Relaxed structures from a DFT study of Ti(N(CH3)2)2N adsorbed on N/Ti-terminated TiN(100)

They can include metastable forms and reference structures, such as a clean host or a free molecule. Learned potentials proposed many of the starting structures, and made any amorphous part.

A slab (C4H12N51Ti49), relaxed in rev-vdW-DF2 with the first 48 atoms held:
116
Lattice="10.7848 0 0 -4.148 9.9552 0 0 0 25" pbc="T T F"
N 0.01 0 6
Ti 2.084 0.415 6
N 4.158 0.83 6
Ti 6.232 1.244 6
N 8.306 1.659 6
Ti -0.405 2.074 6
N 1.669 2.489 6
Ti 3.743 2.904 6
N 5.817 3.318 6
Ti 7.891 3.733 6
N -0.82 4.148 6
Ti 1.254 4.563 6
N 3.328 4.978 6
Ti 5.402 5.392 6
N 7.476 5.807 6
Ti -1.234 6.222 6
N 0.84 6.637 6
Ti 2.914 7.052 6
N 4.988 7.466 6
Ti 7.062 7.881 6
N -1.649 8.296 6
Ti 0.425 8.711 6
N 2.499 9.126 6
Ti 4.573 9.54 6
Ti 0.01 0 8.115
N 2.084 0.415 8.115
Ti 4.158 0.83 8.115
N 6.232 1.244 8.115
Ti 8.306 1.659 8.115
N -0.405 2.074 8.115
Ti 1.669 2.489 8.115
N 3.743 2.904 8.115
Ti 5.817 3.318 8.115
N 7.891 3.733 8.115
Ti -0.82 4.148 8.115
N 1.254 4.563 8.115
Ti 3.328 4.978 8.115
N 5.402 5.392 8.115
Ti 7.476 5.807 8.115
N -1.234 6.222 8.115
Ti 0.84 6.637 8.115
N 2.914 7.052 8.115
Ti 4.988 7.466 8.115
N 7.062 7.881 8.115
Ti -1.649 8.296 8.115
N 0.425 8.711 8.115
Ti 2.499 9.126 8.115
N 4.573 9.54 8.115
N 0.016 0.002 10.237
Ti 2.115 0.387 10.228
Ti 6.209 1.243 10.223
N 8.305 1.659 10.233
Ti -0.398 2.069 10.211
N 1.671 2.489 10.245
Ti 3.748 2.881 10.235
N 5.816 3.319 10.238
Ti 7.891 3.728 10.214
N -0.819 4.154 10.242
Ti 1.254 4.596 10.234
N 3.326 4.973 10.239
Ti 5.391 5.386 10.209
N 7.478 5.806 10.239
Ti -1.21 6.257 10.227
Ti 2.877 7.047 10.22
N 4.988 7.464 10.234
Ti 7.094 7.892 10.208
N 2.489 9.124 10.241
Ti 4.57 9.543 10.212
N 4.157 0.826 10.258
N 0.837 6.643 10.256
N -1.651 8.295 10.271
Ti 0.399 8.704 10.321
Ti 10.773 0.014 12.225
Ti 8.314 1.674 12.221
Ti 1.653 2.503 12.23
Ti 5.831 3.329 12.232
Ti -0.831 4.134 12.229
Ti 3.347 4.968 12.231
Ti 7.463 5.786 12.224
Ti 4.993 7.453 12.213
Ti 2.583 9.146 12.225
N 2.056 0.443 12.324
N -1.253 6.185 12.325
N 2.932 7.055 12.349
N 7.021 7.871 12.35
Ti 4.167 0.903 12.378
N 6.253 1.251 12.352
N -0.404 2.076 12.381
N 3.746 2.918 12.394
N 7.893 3.733 12.384
N 1.259 4.55 12.392
N 5.404 5.394 12.381
Ti 0.876 6.577 12.379
N 4.576 9.542 12.389
Ti -1.76 8.275 12.517
N 0.43 8.714 12.455
N -1.52 8.322 14.392
Ti 0.176 8.662 14.412
N 4.294 0.778 14.703
N 0.943 6.736 14.699
H 2.196 0.916 14.903
H 6.404 0.936 14.927
H -0.943 5.806 14.898
H 2.954 7.396 14.926
H 5.542 2.492 15.024
H 2.751 5.629 15.025
H 3.074 2.482 15.104
H 0.468 4.696 15.103
C 3.1 1.389 15.305
C 5.478 1.41 15.286
C 0.074 5.715 15.301
C 2.278 6.605 15.285
H 3.093 1.261 16.405
H 5.457 1.359 16.393
H 0.016 5.833 16.401
H 2.237 6.646 16.391

A slab (C4H12N51Ti49), relaxed in rev-vdW-DF2 with the first 48 atoms held:
116
Lattice="10.7848 0 0 -4.148 9.9552 0 0 0 25" pbc="T T F"
N 0.01 0 6
Ti 2.084 0.415 6
N 4.158 0.83 6
Ti 6.232 1.244 6
N 8.306 1.659 6
Ti -0.405 2.074 6
N 1.669 2.489 6
Ti 3.743 2.904 6
N 5.817 3.318 6
Ti 7.891 3.733 6
N -0.82 4.148 6
Ti 1.254 4.563 6
N 3.328 4.978 6
Ti 5.402 5.392 6
N 7.476 5.807 6
Ti -1.234 6.222 6
N 0.84 6.637 6
Ti 2.914 7.052 6
N 4.988 7.466 6
Ti 7.062 7.881 6
N -1.649 8.296 6
Ti 0.425 8.711 6
N 2.499 9.126 6
Ti 4.573 9.54 6
Ti 0.01 0 8.115
N 2.084 0.415 8.115
Ti 4.158 0.83 8.115
N 6.232 1.244 8.115
Ti 8.306 1.659 8.115
N -0.405 2.074 8.115
Ti 1.669 2.489 8.115
N 3.743 2.904 8.115
Ti 5.817 3.318 8.115
N 7.891 3.733 8.115
Ti -0.82 4.148 8.115
N 1.254 4.563 8.115
Ti 3.328 4.978 8.115
N 5.402 5.392 8.115
Ti 7.476 5.807 8.115
N -1.234 6.222 8.115
Ti 0.84 6.637 8.115
N 2.914 7.052 8.115
Ti 4.988 7.466 8.115
N 7.062 7.881 8.115
Ti -1.649 8.296 8.115
N 0.425 8.711 8.115
Ti 2.499 9.126 8.115
N 4.573 9.54 8.115
N 0.009 0.001 10.245
Ti 2.115 0.427 10.234
Ti -0.428 2.07 10.235
N 1.666 2.485 10.239
Ti 3.753 2.868 10.22
N 5.819 3.309 10.241
Ti 7.899 3.711 10.223
N -0.818 4.147 10.238
Ti 1.253 4.55 10.209
N 3.326 4.977 10.234
Ti 5.407 5.391 10.212
N 7.477 5.806 10.233
Ti -1.239 6.22 10.214
N 0.838 6.638 10.239
Ti 2.911 7.086 10.208
N 4.988 7.473 10.238
Ti 7.055 7.885 10.211
N -1.644 8.299 10.242
Ti 0.447 8.746 10.227
Ti 4.536 9.558 10.228
N 4.164 0.829 10.257
Ti 6.236 1.217 10.32
N 8.303 1.657 10.258
N 2.499 9.124 10.271
Ti 1.653 2.502 12.231
Ti 5.803 3.403 12.225
Ti -0.815 4.165 12.232
Ti 3.314 4.977 12.213
Ti 7.487 5.82 12.221
Ti 0.825 6.616 12.224
Ti 5.009 7.452 12.225
Ti -1.657 8.28 12.229
Ti -4.119 9.946 12.23
N 3.74 2.922 12.348
N 0.398 8.679 12.325
N 4.61 9.525 12.324
N 2.07 0.414 12.393
Ti 4.089 0.84 12.38
Ti 8.371 1.696 12.378
N -0.392 2.082 12.394
N 7.889 3.755 12.352
N 1.256 4.564 12.381
N 5.403 5.396 12.389
N -1.235 6.224 12.384
N 2.92 7.009 12.35
N 7.063 7.883 12.38
N 6.233 1.25 12.456
Ti 2.522 9.014 12.516
Ti 6.284 0.995 14.413
N 2.476 9.255 14.391
N 4.212 0.964 14.7
N 8.208 1.765 14.705
H 4.062 3.075 14.925
H 7.552 3.778 14.928
H -0.081 8.821 14.9
H 4.992 9.835 14.902
H 2.504 2.22 15.031
H -1.465 3.571 15.025
H -0.534 1.291 15.1
H -1.642 9.705 15.112
C 9.232 0.897 15.304
C 3.587 2.15 15.286
C 8.343 3.101 15.287
C -0.548 9.728 15.306
H 9.119 0.842 16.404
H 3.645 2.129 16.393
H 8.303 3.062 16.394
H -0.411 9.719 16.405

A slab (C4H12N51Ti49), relaxed in rev-vdW-DF2 with the first 48 atoms held:
116
Lattice="10.7848 0 0 -4.148 9.9552 0 0 0 25" pbc="T T F"
N 0.01 0 6
Ti 2.084 0.415 6
N 4.158 0.83 6
Ti 6.232 1.244 6
N 8.306 1.659 6
Ti -0.405 2.074 6
N 1.669 2.489 6
Ti 3.743 2.904 6
N 5.817 3.318 6
Ti 7.891 3.733 6
N -0.82 4.148 6
Ti 1.254 4.563 6
N 3.328 4.978 6
Ti 5.402 5.392 6
N 7.476 5.807 6
Ti -1.234 6.222 6
N 0.84 6.637 6
Ti 2.914 7.052 6
N 4.988 7.466 6
Ti 7.062 7.881 6
N -1.649 8.296 6
Ti 0.425 8.711 6
N 2.499 9.126 6
Ti 4.573 9.54 6
Ti 0.01 0 8.115
N 2.084 0.415 8.115
Ti 4.158 0.83 8.115
N 6.232 1.244 8.115
Ti 8.306 1.659 8.115
N -0.405 2.074 8.115
Ti 1.669 2.489 8.115
N 3.743 2.904 8.115
Ti 5.817 3.318 8.115
N 7.891 3.733 8.115
Ti -0.82 4.148 8.115
N 1.254 4.563 8.115
Ti 3.328 4.978 8.115
N 5.402 5.392 8.115
Ti 7.476 5.807 8.115
N -1.234 6.222 8.115
Ti 0.84 6.637 8.115
N 2.914 7.052 8.115
Ti 4.988 7.466 8.115
N 7.062 7.881 8.115
Ti -1.649 8.296 8.115
N 0.425 8.711 8.115
Ti 2.499 9.126 8.115
N 4.573 9.54 8.115
Ti 2.071 0.409 10.206
N 4.162 0.828 10.238
Ti 6.273 1.273 10.233
Ti -0.457 2.067 10.21
N 1.664 2.486 10.236
Ti 3.772 2.914 10.226
N 5.813 3.315 10.225
N -0.828 4.145 10.241
Ti 1.253 4.564 10.217
N 3.334 4.979 10.234
Ti -1.254 6.218 10.221
N 0.841 6.637 10.233
Ti 2.924 7.045 10.213
N 4.99 7.469 10.25
Ti 7.065 7.862 10.235
N -1.65 8.296 10.235
Ti 0.425 8.708 10.213
N 2.502 9.129 10.242
Ti 4.571 9.581 10.222
N -4.141 9.953 10.241
N 8.305 1.665 10.272
Ti 7.863 3.712 10.307
Ti 5.432 5.37 10.254
N 7.48 5.799 10.268
Ti 4.131 0.793 12.224
Ti 1.682 2.477 12.216
Ti -0.743 4.155 12.227
Ti 3.296 4.993 12.227
Ti 0.843 6.652 12.219
Ti 4.98 7.46 12.235
Ti -1.637 8.312 12.225
Ti 2.499 9.127 12.229
Ti -4.125 9.945 12.232
N 6.218 1.217 12.33
N -0.381 2.071 12.331
Ti 5.694 3.278 12.306
N -1.21 6.227 12.335
N 2.083 0.413 12.378
N 3.695 2.887 12.351
N 7.846 3.741 12.424
N 1.25 4.563 12.389
N 5.385 5.405 12.378
Ti 7.525 5.889 12.364
N 2.918 7.057 12.385
N 7.065 7.893 12.404
N 0.431 8.711 12.385
N 4.577 9.533 12.385
Ti 8.365 1.634 12.689
Ti 7.469 3.654 14.39
N 8.342 2.097 14.493
N 5.525 3.169 14.631
H 5.893 1.097 14.844
H 4.141 1.553 14.785
H -0.791 4.956 14.83
H 4.764 5.147 14.759
N 7.963 5.618 14.799
H 3.527 3.856 14.864
H -0.987 6.721 14.963
C 5.156 1.848 15.146
C 4.562 4.143 15.152
H 6.103 6.571 15.17
C -1.437 5.748 15.254
H 7.516 7.632 15.322
C 7.147 6.603 15.509
H 5.094 1.858 16.251
H 4.584 4.184 16.259
H -1.374 5.663 16.356
H 7.162 6.44 16.605
